Relaxed crystal structures

InSeCl (R3m), relaxed in HSE06+D3:
{"group": "R3m", "cell": {"a": 3.873, "c": 17.743}, "sites": [["In", "3a", 0, 0, 0], ["Se", "3a", 0, 0, 0.2587], ["Cl", "3a", 0, 0, 0.759]]}

InSeI (R3m), relaxed in HSE06+D3:
{"group": "R3m", "cell": {"a": 4.079, "c": 20.559}, "sites": [["In", "3a", 0, 0, 0], ["Se", "3a", 0, 0, 0.6098], ["I", "3a", 0, 0, 0.1283]]}

NaSnP (R3m), relaxed in HSE06+D3:
{"group": "R3m", "cell": {"a": 3.805, "c": 17.399}, "sites": [["Sn", "3a", 0, 0, 0], ["P", "3a", 0, 0, 0.7425], ["Na", "3a", 0, 0, 0.5197]]}

SnAsI (R3m), relaxed in HSE06+D3:
{"group": "R3m", "cell": {"a": 4.069, "c": 20.289}, "sites": [["Sn", "3a", 0, 0, 0], ["As", "3a", 0, 0, 0.6093], ["I", "3a", 0, 0, 0.1322]]}

KSnAs (R3m), relaxed in HSE06+D3:
{"group": "R3m", "cell": {"a": 4.034, "c": 18.967}, "sites": [["Sn", "3a", 0, 0, 0], ["As", "3a", 0, 0, 0.7366], ["K", "3a", 0, 0, 0.5226]]}

GaSeI (R3m), relaxed in HSE06+D3:
{"group": "R3m", "cell": {"a": 3.863, "c": 20.031}, "sites": [["Ga", "3a", 0, 0, 0], ["Se", "3a", 0, 0, 0.6133], ["I", "3a", 0, 0, 0.1228]]}

GaSeBr (R3m), relaxed in HSE06+D3:
{"group": "R3m", "cell": {"a": 3.791, "c": 19.188}, "sites": [["Ga", "3a", 0, 0, 0], ["Se", "3a", 0, 0, 0.61], ["Br", "3a", 0, 0, 0.118]]}

GaSeBr (Pnma), relaxed in HSE06+D3:
{"group": "Pnma", "cell": {"a": 15.342, "b": 3.809, "c": 5.462}, "sites": [["Ga", "4c", 0.3118, 0.25, 0.4674], ["Se", "4c", 0.1759, 0.25, 0.2433], ["Br", "4c", 0.4341, 0.25, 0.228]]}
